Relaxed point defects in NdH3C3O6 (R3m)

Each is one defect in a periodic cell, named by the atoms that it adds and removes. Nearby atoms may have rearranged, and its site needn't be the most stable one. Unless it was free, the lattice is the bulk crystal's, which may come from another functional.

N in place of one C atom (C20H21NNd7O42, charge +1), loosely relaxed in r2SCAN:
91
Lattice="10.5877 0 0 5.2939 -9.1692 0 5.2939 -3.0564 -9.5252" pbc="T T T"
O 7.414 -4.284 -9.438
H 13.136 -7.586 -9.067
H 8.043 -7.629 -9.009
H 10.628 -3.148 -9.01
O 10.57 -7.609 -8.919
O 11.877 -5.349 -8.919
C 10.528 -8.867 -8.724
O 9.146 -5.277 -8.672
C 12.945 -4.683 -8.725
N 8.085 -4.669 -8.481
O 13.766 -10.393 -8.286
O 18.007 -10.397 -8.296
O 15.885 -6.723 -8.284
Nd 15.898 -9.176 -8.202
H 10.526 -9.212 -7.68
H 13.244 -4.51 -7.68
O 11.917 -11.433 -7.585
O 15.859 -4.6 -7.584
O 19.815 -11.44 -7.528
C 12.998 -10.788 -7.376
C 18.721 -10.81 -7.351
C 15.842 -5.86 -7.375
H 7.783 -4.495 -7.422
O 12.77 -7.374 -6.906
O 8.518 -7.337 -6.9
O 10.615 -3.706 -6.9
Nd 10.688 -6.169 -6.769
H 13.266 -10.591 -6.327
H 18.411 -10.631 -6.314
H 15.804 -6.19 -6.326
O 15.909 -10.749 -6.196
O 14.59 -8.423 -6.163
O 17.266 -8.403 -6.195
C 7.77 -7.785 -5.99
C 13.503 -7.797 -5.974
C 10.628 -2.834 -5.99
O 7.483 -4.321 -5.848
O 10.605 -9.771 -5.557
O 13.766 -4.298 -5.556
Nd 5.274 -3.04 -5.527
H 8.066 -7.637 -4.942
H 13.197 -7.621 -4.932
O 9.243 -5.336 -4.884
H 10.649 -3.163 -4.941
O 10.606 -7.678 -4.779
O 11.954 -5.346 -4.78
C 8.154 -4.708 -4.833
C 10.598 -8.94 -4.614
C 13.043 -4.707 -4.613
O 13.812 -10.433 -4.218
O 18.034 -10.413 -4.19
O 15.943 -6.742 -4.218
Nd 15.92 -9.189 -4.122
H 7.75 -4.474 -3.841
H 10.581 -9.302 -3.576
H 13.347 -4.512 -3.576
O 5.346 -4.623 -3.515
O 3.985 -2.299 -3.478
O 6.678 -2.318 -3.514
C 5.333 -5.881 -3.307
C 2.897 -1.673 -3.277
C 7.762 -1.676 -3.308
O 8.436 -7.324 -2.826
O 12.7 -7.331 -2.849
Nd 10.575 -6.104 -2.755
O 10.562 -3.641 -2.826
H 5.302 -6.21 -2.259
H 8.031 -1.486 -2.259
H 2.603 -1.504 -2.234
O 14.53 -8.388 -2.13
O 6.653 -8.421 -2.034
O 10.618 -1.548 -2.034
C 13.438 -7.759 -1.931
C 7.727 -7.75 -1.88
C 10.576 -2.814 -1.88
O 7.461 -4.306 -1.53
Nd 5.349 -3.086 -1.464
O 3.168 -4.171 -1.432
O 5.2 -0.655 -1.433
H 13.142 -7.59 -0.886
O 10.592 -7.691 -0.753
H 8.037 -7.546 -0.846
O 11.959 -5.326 -0.753
H 10.554 -3.184 -0.846
O 9.262 -5.346 -0.725
C 8.169 -4.717 -0.573
C 10.575 -8.941 -0.537
C 13.033 -4.685 -0.536
O 5.199 -6.66 -0.125
O 8.37 -1.171 -0.124
Nd 15.763 -9.098 -0.037

N in place of one C atom (C20H21NNd7O42, charge -1), loosely relaxed in r2SCAN:
91
Lattice="10.5877 0 0 5.2939 -9.1692 0 5.2939 -3.0564 -9.5252" pbc="T T T"
H 7.964 -7.41 -9.066
H 13.133 -7.595 -9.049
H 10.582 -3.166 -9.012
O 10.595 -7.688 -8.906
O 9.275 -5.404 -8.902
O 12.001 -5.348 -8.903
N 8.409 -4.246 -8.762
C 10.623 -8.949 -8.726
C 13.106 -4.747 -8.723
O 18.005 -10.386 -8.268
O 13.69 -10.255 -8.27
O 15.842 -6.709 -8.261
Nd 15.87 -9.148 -8.204
H 7.977 -4.422 -7.844
H 10.619 -9.294 -7.683
H 13.41 -4.578 -7.681
O 19.837 -11.451 -7.538
O 11.948 -11.442 -7.523
O 15.899 -4.611 -7.488
C 18.748 -10.823 -7.351
C 13.03 -10.796 -7.348
C 15.921 -5.871 -7.326
O 8.461 -7.395 -6.911
O 12.689 -7.333 -6.93
Nd 10.541 -6.084 -6.924
O 10.664 -3.643 -6.911
H 13.382 -10.698 -6.313
H 18.444 -10.655 -6.308
H 15.993 -6.235 -6.293
O 15.867 -10.706 -6.179
O 14.518 -8.371 -6.167
O 17.202 -8.401 -6.164
C 7.715 -7.785 -5.982
C 13.417 -7.752 -5.998
C 10.606 -2.796 -5.99
O 7.429 -4.267 -5.583
O 13.753 -4.265 -5.554
O 10.571 -9.772 -5.549
Nd 5.284 -3.051 -5.473
H 13.104 -7.584 -4.958
H 8.01 -7.593 -4.941
H 10.582 -3.141 -4.946
O 10.577 -7.658 -4.825
O 9.246 -5.33 -4.831
O 11.933 -5.342 -4.825
C 8.158 -4.698 -4.652
C 10.574 -8.912 -4.629
C 13.016 -4.706 -4.633
O 13.743 -10.393 -4.188
O 17.993 -10.38 -4.181
O 15.855 -6.705 -4.191
Nd 15.869 -9.158 -4.123
H 10.573 -9.257 -3.585
H 7.847 -4.525 -3.611
H 13.318 -4.539 -3.59
O 5.287 -4.594 -3.467
O 3.928 -2.272 -3.438
O 6.617 -2.263 -3.45
C 5.276 -5.847 -3.269
C 7.71 -1.645 -3.26
C 2.841 -1.638 -3.247
O 12.7 -7.364 -2.815
O 8.484 -7.321 -2.841
Nd 10.596 -6.112 -2.757
O 10.613 -3.679 -2.84
O 6.635 -8.363 -2.155
H 5.277 -6.19 -2.225
H 2.541 -1.463 -2.198
H 8.017 -1.477 -2.218
O 14.542 -8.401 -2.097
O 10.593 -1.558 -2.145
C 7.735 -7.772 -1.935
C 13.454 -7.78 -1.895
C 10.612 -2.809 -1.929
O 3.173 -4.359 -1.506
O 7.387 -4.269 -1.484
O 5.273 -0.575 -1.467
Nd 5.229 -3.014 -1.329
H 8.038 -7.649 -0.885
H 10.629 -3.134 -0.881
H 13.165 -7.602 -0.85
O 9.232 -5.313 -0.765
O 10.563 -7.65 -0.701
O 11.915 -5.329 -0.717
C 8.134 -4.697 -0.569
C 12.994 -4.665 -0.559
C 10.569 -8.915 -0.519
O 5.36 -6.743 -0.123
O 2.034 -1.311 -0.143
O 8.557 -1.283 -0.124
Nd 0.108 -0.069 -0.035

N in place of one C atom (C20H21NNd7O42, atomic moments summing to 0.8 μB), loosely relaxed in r2SCAN:
91
Lattice="10.5877 0 0 5.2939 -9.1692 0 5.2939 -3.0564 -9.5252" pbc="T T T"
H 13.134 -7.588 -9.053
H 8.01 -7.532 -9.036
H 10.548 -3.158 -9.023
O 10.586 -7.656 -8.911
O 11.932 -5.343 -8.913
O 9.227 -5.357 -8.828
C 10.583 -8.915 -8.721
C 13.019 -4.711 -8.722
N 8.201 -4.547 -8.627
O 13.743 -10.36 -8.285
O 18.004 -10.393 -8.281
O 15.855 -6.718 -8.282
Nd 15.871 -9.153 -8.196
H 10.579 -9.26 -7.678
H 7.832 -4.513 -7.66
H 13.318 -4.536 -7.679
O 11.936 -11.45 -7.549
O 19.831 -11.449 -7.54
O 15.887 -4.608 -7.543
C 13.023 -10.813 -7.361
C 18.74 -10.819 -7.356
C 15.883 -5.868 -7.357
O 8.479 -7.353 -6.909
O 12.718 -7.346 -6.924
O 10.614 -3.667 -6.911
Nd 10.597 -6.119 -6.841
H 13.332 -10.66 -6.318
H 18.438 -10.647 -6.314
H 15.904 -6.214 -6.314
O 15.884 -10.723 -6.187
O 14.543 -8.396 -6.172
O 17.228 -8.396 -6.182
C 7.736 -7.777 -5.989
C 13.451 -7.769 -5.994
C 10.604 -2.811 -5.992
O 7.445 -4.303 -5.677
O 10.591 -9.775 -5.557
O 13.761 -4.283 -5.559
Nd 5.294 -3.055 -5.5
H 13.144 -7.594 -4.953
H 8.033 -7.611 -4.944
H 10.607 -3.15 -4.946
O 10.593 -7.666 -4.813
O 9.245 -5.334 -4.836
O 11.939 -5.342 -4.815
C 8.15 -4.706 -4.71
C 10.586 -8.925 -4.63
C 13.024 -4.705 -4.631
O 13.763 -10.407 -4.198
O 18.007 -10.396 -4.197
O 15.891 -6.715 -4.2
Nd 15.884 -9.169 -4.128
H 7.805 -4.507 -3.687
H 10.574 -9.274 -3.588
H 13.321 -4.521 -3.589
O 5.305 -4.603 -3.475
O 3.95 -2.282 -3.461
O 6.639 -2.291 -3.469
C 5.293 -5.86 -3.279
C 2.86 -1.654 -3.271
C 7.724 -1.654 -3.276
O 8.465 -7.334 -2.838
O 12.706 -7.34 -2.833
Nd 10.591 -6.11 -2.755
O 10.591 -3.659 -2.836
H 5.273 -6.201 -2.234
H 2.558 -1.482 -2.228
H 8.011 -1.467 -2.231
O 6.641 -8.394 -2.105
O 14.535 -8.392 -2.106
O 10.597 -1.551 -2.101
C 7.728 -7.762 -1.914
C 13.446 -7.765 -1.91
C 10.592 -2.809 -1.91
O 3.169 -4.288 -1.483
O 7.411 -4.282 -1.497
O 5.266 -0.602 -1.467
Nd 5.272 -3.047 -1.39
H 8.026 -7.589 -0.87
H 13.15 -7.592 -0.866
H 10.589 -3.154 -0.867
O 10.582 -7.663 -0.729
O 9.238 -5.332 -0.75
O 11.931 -5.33 -0.732
C 8.145 -4.705 -0.568
C 10.563 -8.922 -0.54
C 13.014 -4.686 -0.55
O 5.29 -6.71 -0.12
O 2.081 -1.261 -0.087
O 8.463 -1.226 -0.121
Nd 15.874 -9.163 -0.034

N in place of one C atom (C20H21NNd7O42, charge +1), loosely relaxed in HSE06:
91
Lattice="10.5877 0 0 5.2939 -9.1692 0 5.2939 -3.0564 -9.5252" pbc="T T T"
O 7.408 -4.279 -9.426
H 13.144 -7.591 -9.067
H 8.052 -7.634 -9.017
H 10.637 -3.154 -9.016
O 10.576 -7.617 -8.923
O 11.887 -5.35 -8.923
C 10.529 -8.869 -8.73
C 12.947 -4.683 -8.73
O 9.128 -5.268 -8.646
N 8.075 -4.663 -8.48
O 13.771 -10.389 -8.274
O 17.996 -10.39 -8.284
O 15.883 -6.729 -8.274
Nd 15.901 -9.173 -8.206
H 10.525 -9.211 -7.688
H 13.242 -4.509 -7.687
O 11.921 -11.427 -7.587
O 15.856 -4.608 -7.586
O 19.809 -11.436 -7.53
C 12.995 -10.782 -7.377
C 18.719 -10.808 -7.356
C 15.835 -5.861 -7.376
H 7.768 -4.486 -7.442
O 12.761 -7.368 -6.893
O 8.523 -7.343 -6.892
O 10.622 -3.708 -6.891
Nd 10.686 -6.165 -6.765
H 13.257 -10.58 -6.33
H 18.414 -10.633 -6.319
H 15.789 -6.188 -6.33
O 15.91 -10.755 -6.2
O 14.583 -8.419 -6.167
O 17.271 -8.401 -6.2
C 7.771 -7.789 -5.992
C 13.5 -7.795 -5.975
C 10.631 -2.834 -5.992
O 7.478 -4.318 -5.824
O 10.602 -9.776 -5.545
O 13.77 -4.292 -5.545
Nd 5.279 -3.043 -5.529
H 8.063 -7.641 -4.945
H 13.199 -7.622 -4.934
O 9.242 -5.335 -4.889
H 10.651 -3.16 -4.945
O 10.608 -7.682 -4.784
O 11.959 -5.346 -4.784
C 8.157 -4.709 -4.826
C 10.596 -8.939 -4.616
C 13.041 -4.706 -4.616
O 13.817 -10.425 -4.209
O 18.024 -10.407 -4.181
O 15.938 -6.751 -4.209
Nd 15.923 -9.189 -4.126
H 7.764 -4.482 -3.83
H 10.578 -9.296 -3.579
H 13.341 -4.511 -3.579
O 5.347 -4.631 -3.519
O 3.978 -2.296 -3.488
O 6.686 -2.315 -3.52
C 5.332 -5.885 -3.311
C 2.895 -1.672 -3.285
C 7.763 -1.674 -3.312
O 8.444 -7.321 -2.815
O 12.694 -7.329 -2.838
O 10.564 -3.649 -2.815
Nd 10.574 -6.101 -2.74
H 5.299 -6.209 -2.263
H 8.028 -1.484 -2.264
H 2.608 -1.507 -2.24
O 14.524 -8.385 -2.122
O 6.657 -8.414 -2.039
O 10.614 -1.556 -2.039
C 13.436 -7.758 -1.931
C 7.728 -7.748 -1.882
C 10.574 -2.816 -1.882
O 7.458 -4.304 -1.513
Nd 5.364 -3.092 -1.5
O 3.183 -4.17 -1.427
O 5.206 -0.668 -1.427
H 13.14 -7.588 -0.888
O 10.593 -7.707 -0.762
H 8.032 -7.545 -0.849
O 11.973 -5.32 -0.762
H 10.551 -3.182 -0.849
O 9.262 -5.347 -0.725
C 8.174 -4.72 -0.573
C 10.58 -8.952 -0.542
C 13.044 -4.685 -0.542
Nd 15.754 -9.092 -0.052
O 5.198 -6.671 -0.116
O 8.378 -1.164 -0.116

N in place of one C atom (C20H21NNd7O42, atomic moments summing to 0.8 μB), loosely relaxed in HSE06:
91
Lattice="10.5877 0 0 5.2939 -9.1692 0 5.2939 -3.0564 -9.5252" pbc="T T T"
H 13.14 -7.591 -9.055
H 8.001 -7.523 -9.038
H 10.546 -3.159 -9.027
O 10.585 -7.662 -8.915
O 11.937 -5.338 -8.916
O 9.213 -5.348 -8.825
C 10.582 -8.915 -8.724
C 13.02 -4.709 -8.726
N 8.188 -4.556 -8.632
O 13.752 -10.358 -8.275
O 17.999 -10.391 -8.272
O 15.857 -6.726 -8.271
Nd 15.883 -9.166 -8.197
H 10.579 -9.256 -7.682
H 7.826 -4.501 -7.67
H 13.315 -4.539 -7.683
O 11.942 -11.446 -7.553
O 19.824 -11.446 -7.544
O 15.89 -4.615 -7.546
C 13.024 -10.811 -7.365
C 18.738 -10.819 -7.359
C 15.885 -5.87 -7.361
O 8.481 -7.351 -6.899
O 12.711 -7.342 -6.914
O 10.611 -3.673 -6.901
Nd 10.598 -6.12 -6.836
H 13.328 -10.657 -6.322
H 18.44 -10.649 -6.317
H 15.905 -6.212 -6.319
O 15.883 -10.728 -6.187
O 14.535 -8.391 -6.179
O 17.231 -8.394 -6.184
C 7.734 -7.777 -5.991
C 13.449 -7.767 -5.997
C 10.602 -2.811 -5.995
O 7.438 -4.295 -5.655
O 10.589 -9.784 -5.546
O 13.768 -4.278 -5.549
Nd 5.29 -3.054 -5.488
H 13.146 -7.594 -4.956
H 10.605 -3.148 -4.951
H 8.028 -7.612 -4.947
O 10.592 -7.675 -4.816
O 9.239 -5.332 -4.843
O 11.945 -5.337 -4.818
C 8.151 -4.706 -4.706
C 10.586 -8.927 -4.632
C 13.026 -4.705 -4.634
O 13.771 -10.402 -4.191
O 17.999 -10.393 -4.185
O 15.891 -6.724 -4.193
Nd 15.882 -9.17 -4.123
H 7.817 -4.513 -3.68
H 10.577 -9.272 -3.59
H 13.321 -4.526 -3.593
O 5.305 -4.611 -3.479
O 3.944 -2.278 -3.461
O 6.646 -2.286 -3.475
C 5.293 -5.863 -3.284
C 2.859 -1.653 -3.273
C 7.726 -1.653 -3.282
O 8.473 -7.33 -2.829
O 12.699 -7.336 -2.825
Nd 10.589 -6.111 -2.76
O 10.589 -3.668 -2.828
H 5.274 -6.201 -2.241
H 2.561 -1.483 -2.231
H 8.011 -1.468 -2.239
O 6.647 -8.389 -2.111
O 14.53 -8.389 -2.108
O 10.594 -1.559 -2.107
C 7.73 -7.76 -1.918
C 13.445 -7.763 -1.915
C 10.59 -2.811 -1.916
O 3.176 -4.279 -1.47
O 7.404 -4.277 -1.485
O 5.266 -0.614 -1.456
Nd 5.28 -3.051 -1.394
H 8.023 -7.589 -0.876
H 13.152 -7.592 -0.872
H 10.588 -3.151 -0.873
O 9.234 -5.329 -0.753
O 10.582 -7.675 -0.734
O 11.938 -5.326 -0.736
C 8.146 -4.705 -0.571
C 13.013 -4.68 -0.551
C 10.562 -8.927 -0.543
O 5.288 -6.718 -0.109
O 2.085 -1.247 -0.083
O 8.468 -1.219 -0.11
Nd 15.885 -9.17 -0.041

N in place of one C atom (C20H21NNd7O42, charge -1), loosely relaxed in HSE06:
91
Lattice="10.5877 0 0 5.2939 -9.1692 0 5.2939 -3.0564 -9.5252" pbc="T T T"
H 13.133 -7.6 -9.051
H 7.938 -7.385 -9.068
H 10.607 -3.16 -9.015
O 10.591 -7.697 -8.909
O 9.268 -5.401 -8.909
O 12.005 -5.338 -8.907
N 8.415 -4.258 -8.769
C 10.62 -8.953 -8.726
C 13.109 -4.745 -8.723
O 18.002 -10.385 -8.26
O 13.708 -10.266 -8.258
Nd 15.872 -9.158 -8.208
O 15.849 -6.717 -8.248
H 8.001 -4.412 -7.844
H 10.615 -9.294 -7.685
H 13.409 -4.582 -7.682
O 11.956 -11.439 -7.525
O 19.829 -11.448 -7.532
O 15.898 -4.621 -7.484
C 13.037 -10.803 -7.35
C 18.745 -10.822 -7.351
C 15.927 -5.875 -7.324
O 8.454 -7.376 -6.906
O 12.683 -7.328 -6.923
Nd 10.533 -6.087 -6.933
O 10.656 -3.651 -6.905
H 13.386 -10.709 -6.316
H 18.441 -10.653 -6.31
H 16.008 -6.237 -6.293
O 15.87 -10.713 -6.182
O 14.51 -8.366 -6.172
O 17.208 -8.399 -6.167
C 7.713 -7.78 -5.988
C 13.414 -7.75 -6.002
C 10.603 -2.798 -5.996
O 7.42 -4.264 -5.572
O 10.568 -9.782 -5.537
O 13.756 -4.259 -5.538
Nd 5.281 -3.045 -5.473
H 13.103 -7.584 -4.964
H 10.579 -3.14 -4.954
H 8.009 -7.595 -4.948
O 10.574 -7.669 -4.824
O 9.238 -5.325 -4.842
O 11.938 -5.335 -4.821
C 8.155 -4.698 -4.655
C 10.572 -8.917 -4.63
C 13.016 -4.704 -4.629
O 13.755 -10.391 -4.183
O 17.987 -10.38 -4.168
O 15.863 -6.718 -4.185
Nd 15.86 -9.155 -4.127
H 10.574 -9.258 -3.587
H 7.85 -4.529 -3.614
H 13.317 -4.54 -3.587
O 5.284 -4.603 -3.478
O 6.625 -2.26 -3.459
O 3.922 -2.267 -3.428
C 5.278 -5.851 -3.279
C 7.712 -1.645 -3.271
C 2.839 -1.638 -3.245
O 12.69 -7.354 -2.808
O 8.489 -7.317 -2.836
Nd 10.592 -6.121 -2.756
O 10.603 -3.686 -2.835
O 6.646 -8.365 -2.159
H 5.277 -6.188 -2.235
O 10.593 -1.567 -2.151
H 2.536 -1.463 -2.2
H 8.014 -1.477 -2.229
O 14.536 -8.396 -2.117
C 7.74 -7.773 -1.94
C 13.457 -7.774 -1.907
C 10.607 -2.812 -1.936
O 3.172 -4.345 -1.49
O 7.378 -4.265 -1.472
O 5.283 -0.584 -1.454
Nd 5.217 -3.006 -1.308
H 8.043 -7.654 -0.893
H 13.179 -7.597 -0.861
H 10.624 -3.135 -0.889
O 9.223 -5.311 -0.766
O 10.565 -7.658 -0.705
O 11.918 -5.325 -0.72
C 8.13 -4.697 -0.572
C 12.984 -4.653 -0.559
C 10.581 -8.916 -0.521
O 5.358 -6.749 -0.113
O 2.028 -1.292 -0.117
O 8.565 -1.282 -0.112
Nd 0.121 -0.073 -0.03
